Relaxed surfaces of ScTaP2SO12 (Cc)

Miller indices refer to the conventional cell with roughly a = 15.3 Å, b = 8.8 Å, c = 9.2 Å, beta = 124.2°. A slab's termination, or an adsorbate's site, needn't be the most stable one. Unless it was free, the lattice is the bulk crystal's, which may come from another functional.

A (11-1) slab (48 O, 8 P, 4 S, 4 Sc and 4 Ta atoms), relaxed in r2SCAN with the first 25 atoms held:
68
Lattice="8.7607 0 0 0.0826 8.9768 0 0 0 27.3671" pbc="T T F"
O 4.882 6.485 11.354
O 5.991 2.086 11.536
O 4.445 0.276 11.59
O 6.694 4.76 11.56
Ta 7.796 3.185 11.809
Ta 3.376 7.595 11.927
O 8.675 1.469 12.141
O 2.274 6.033 12.137
O 0.583 4.22 12.155
O 1.885 8.794 12.237
P 2.134 4.468 12.273
P 0.319 8.911 12.254
O 8.552 8.37 13.549
O 2.587 4.021 13.622
O 3.901 7.641 13.745
O 7.332 3.281 13.8
O 5.218 2.913 14.854
S 6.648 2.715 15.005
P 4.643 7.107 15.028
O 6.056 7.587 14.995
O 6.942 1.306 15.113
O 4.484 5.627 15.092
Sc 3.453 3.885 15.473
Sc 7.884 8.383 15.458
O 0.73 0.398 15.964
O 8.184 3.107 7.498
O 3.061 7.519 7.616
P 0.094 2.422 8.597
O 0.865 7.158 8.615
O 8.622 0.903 8.733
S 2.33 6.955 8.692
O 1.603 2.703 8.798
O 2.53 5.497 8.863
Sc 7.95 8.134 9.247
Sc 3.27 3.642 9.274
O 5.066 4.617 9.655
O 6.769 6.478 9.686
O 4.336 1.847 9.766
O 6.142 0.3 9.883
O 8.202 2.983 10.03
O 2.781 7.61 10.012
P 5.86 5.586 10.486
S 5.246 1.138 10.647
O 8.533 8.125 11.108
O 2.862 3.743 11.197
O 2.447 2.221 16.177
O 7.193 3.534 16.174
O 1.819 5.069 16.242
O 3.848 7.84 16.202
O 8.747 6.593 16.33
P 1.474 1.325 16.887
S 0.967 5.857 17.105
O 4.258 4.072 17.375
O 7.165 8.669 17.404
O 0.439 2.213 17.699
O 2.235 0.451 17.959
Ta 7.652 3.369 18.025
O 0.22 4.935 18.047
O 1.779 6.76 17.971
Ta 3.565 7.923 18.014
O 4.908 0.042 18.54
O 6.631 1.885 18.488
O 4.442 6.309 18.482
O 6.325 4.59 18.606
P 6.516 0.25 18.675
P 4.693 4.709 18.672
O 4.177 4.261 19.957
O 7.086 8.852 19.992

A (010) slab (72 O, 12 P, 6 S, 6 Sc and 6 Ta atoms), relaxed in r2SCAN with the first 38 atoms held:
102
Lattice="9.0671 0 0 0.4234 12.4785 0 0 0 28.0063" pbc="T T F"
Ta 4.146 8.914 11.734
Sc 9.235 6.173 11.825
Sc 9.447 12.412 11.806
Ta 3.934 2.675 11.897
O 4.043 4.57 12.286
O 3.911 7.076 12.362
O 0.5 8.126 12.562
O 9.379 10.488 12.663
O 7.383 0.689 12.77
O 1.872 5.654 12.784
O 5.48 2.291 12.92
P 3.344 5.767 13.024
O 2.49 9.435 12.97
S 1.018 9.327 13.173
O 1.114 0.431 13.436
O 2.718 2.359 13.353
O 5.349 9.265 13.352
O 8.232 5.733 13.527
P 6.458 1.357 13.731
P 1.924 1.357 14.276
O 3.699 5.733 14.48
O 5.647 0.431 14.571
O 7.252 2.359 14.653
O 0.816 9.265 14.655
S 5.552 9.327 14.834
P 7.878 5.767 14.982
O 7.023 9.435 15.036
O 0.947 2.291 15.086
O 2.85 0.689 15.236
O 6.405 5.654 15.222
O 4.845 10.488 15.344
O 5.033 8.126 15.445
O 8.444 7.076 15.644
O 8.576 4.57 15.72
Ta 8.468 2.675 16.109
Sc 4.702 6.173 16.181
Sc 4.913 12.412 16.201
Ta 8.68 8.914 16.273
O 8.007 11.035 7.638
O 8.975 0.713 7.895
O 4.452 2.929 7.906
O 2.847 7.401 8.2
P 8.302 12.43 8.448
O 6.509 0.578 8.694
O 6.11 4.566 8.668
O 7.306 8.198 8.76
O 1.09 9.119 8.787
S 4.815 4.031 8.892
Sc 4.716 1.244 8.981
O 0.718 3.21 9.012
Ta 8.462 9.765 8.963
O 3.992 12.043 9.102
O 3.724 4.869 9.23
P 2.033 7.845 9.312
O 8.631 11.605 9.839
O 1.094 6.975 10.106
O 4.991 2.947 10.19
P 6.997 8.025 10.3
S 0.786 3.042 10.413
O 2.869 8.692 10.392
O 5.516 8.331 10.537
P 3.636 11.967 10.582
O 2.279 2.901 10.823
O 7.769 9.321 10.764
O 0.152 1.789 10.922
O 7.421 6.763 10.932
O 2.184 11.903 10.903
O 3.957 0.773 11.132
O 0.226 4.159 11.198
O 4.376 10.792 11.285
O 8.91 10.792 16.722
O 4.759 4.159 16.808
O 8.49 0.773 16.875
O 4.685 1.789 17.084
O 2.888 6.763 17.075
O 6.717 11.903 17.103
O 6.813 2.901 17.183
O 3.235 9.321 17.242
P 8.17 11.967 17.424
O 0.982 8.331 17.47
S 5.32 3.042 17.593
O 7.403 8.692 17.614
P 2.463 8.025 17.706
O 0.458 2.947 17.816
O 5.628 6.975 17.9
O 4.097 11.605 18.167
P 6.567 7.845 18.694
O 8.257 4.869 18.776
O 8.526 12.043 18.905
Sc 0.182 1.244 19.025
O 5.252 3.21 18.994
Ta 3.928 9.765 19.043
S 0.282 4.031 19.114
O 2.772 8.198 19.246
O 5.624 9.119 19.219
O 1.976 0.578 19.313
O 1.576 4.566 19.339
P 3.768 12.43 19.558
O 7.38 7.401 19.807
O 4.441 0.713 20.111
O 8.985 2.929 20.1
O 3.473 11.035 20.368

A (100) slab (48 O, 8 P, 4 S, 4 Sc and 4 Ta atoms), relaxed in r2SCAN with the first 24 atoms held:
68
Lattice="8.7506 0 0 0 9.0671 0 0 0 27.0565" pbc="T T F"
Sc 2.178 0.043 11.765
Sc 6.573 4.577 11.765
O 0.477 1.046 12.204
P 7.771 1.401 12.17
O 8.274 5.58 12.204
P 0.979 5.935 12.17
O 7.531 2.873 12.284
O 1.219 7.407 12.284
O 7.034 0.702 13.367
O 1.717 5.236 13.367
O 3.035 0.111 13.689
O 5.716 4.645 13.689
O 5.409 2.467 14.742
O 3.342 7.001 14.742
S 5.206 3.939 14.85
O 3.724 4.141 14.912
S 3.545 8.472 14.85
O 5.027 8.675 14.912
Ta 6.645 0.811 15.262
Ta 2.106 5.344 15.262
O 8.101 2.027 15.579
O 1.083 3.798 15.647
O 0.65 6.561 15.579
O 7.668 8.332 15.647
O 7.36 4.162 7.272
O 1.391 8.695 7.272
O 7.801 2.111 8.49
S 7.93 3.65 8.466
O 0.709 3.886 8.471
O 0.949 6.645 8.49
S 0.82 8.184 8.466
O 8.042 8.42 8.471
Ta 6.595 0.593 9.128
O 5.098 1.805 9.145
Ta 2.156 5.126 9.128
O 3.653 6.338 9.145
O 3.316 3.591 9.209
O 5.435 8.125 9.209
O 7.43 4.173 9.721
O 1.321 8.706 9.721
P 4.127 2.593 10.149
P 4.624 7.126 10.149
O 3.164 1.641 10.782
O 5.587 6.175 10.782
O 7.095 0.748 10.874
O 1.656 5.282 10.874
O 4.983 3.389 11.076
O 3.768 7.922 11.076
O 5.845 4.484 16.016
O 2.906 9.017 16.016
P 0.269 2.824 16.608
P 8.482 7.358 16.608
O 5.963 1.098 16.969
O 2.788 5.632 16.969
O 1.215 1.882 17.276
O 7.535 6.415 17.276
O 8.171 3.659 17.505
O 0.58 8.193 17.505
Sc 2.29 0.222 17.983
Sc 6.461 4.756 17.983
O 3.92 1.259 18.391
O 4.831 5.792 18.391
P 5.431 1.518 18.477
O 5.66 3.033 18.528
P 3.32 6.052 18.477
O 3.091 7.567 18.528
O 6.188 0.715 19.449
O 2.562 5.248 19.449

A (001) slab (48 O, 8 P, 4 S, 4 Sc and 4 Ta atoms), relaxed in r2SCAN with the first 30 atoms held:
68
Lattice="8.7506 0 0 -4.3753 7.5899 0 0 0 29.9822" pbc="T T F"
Ta 6.481 2.623 12.417
O 1.219 6.59 12.418
O 3.808 5.443 12.547
O 1.442 3.776 12.697
O 5.458 3.819 13.469
O 6.092 1.127 13.585
O -0.652 3.02 13.605
P 4.648 5.143 13.741
P 0.979 7.335 13.692
S 0.83 3.084 13.807
O 1.34 1.728 13.888
O -0.477 7.565 13.965
O -3.142 6.219 14.121
O 1.641 6.581 14.904
Sc 2.197 0.185 15.039
O 3.725 4.772 14.964
O 1.033 3.833 15.079
O 3.156 1.581 16.145
Ta 2.269 5.204 16.144
O 0.567 0.435 16.274
O -1.442 6.358 16.424
O 3.292 6.401 17.196
O 2.658 3.708 17.312
O 0.652 5.601 17.332
P 3.396 2.326 17.419
P 8.478 0.135 17.468
S -0.83 5.666 17.534
O -1.34 4.309 17.615
O 4.852 2.556 17.692
O 7.517 1.211 17.848
O 2.575 0.16 7.119
O 5.303 0.302 8.016
Sc 6.584 1.851 8.18
Ta -0.829 7.519 8.522
O -1.104 3.524 8.618
O 5.094 2.864 8.945
O 8.174 0.944 8.995
O -1.396 5.857 9.382
O 3.219 1.401 9.732
P -0.865 4.451 9.799
P 4.104 2.63 10.076
O 0.585 4.614 10.157
O 2.907 6.766 10.237
S 8.221 0.302 10.348
O 3.263 3.819 10.328
O -3.581 7.577 10.75
O -1.676 3.958 11.058
O 7.595 1.32 11.301
O 4.93 2.21 11.335
Sc 2.169 5.187 11.314
O 2.725 1.601 18.627
O -3.728 7.397 18.703
Sc 6.527 2.69 18.783
O -1.081 6.399 18.807
O 5.53 4.259 19.839
Ta 2.225 0.219 19.851
O -0.509 3.076 20.053
O 1.426 6.658 20.235
O 5.873 1.489 20.286
O 3.819 0.365 20.831
S 5.442 0.236 20.982
O 1.235 1.533 20.966
P 5.087 5.082 20.98
O -2.886 6.381 21.08
P 0.237 2.644 21.253
O 4.043 4.768 21.93
O 5.7 0.293 22.376
O 0.115 3.17 22.592
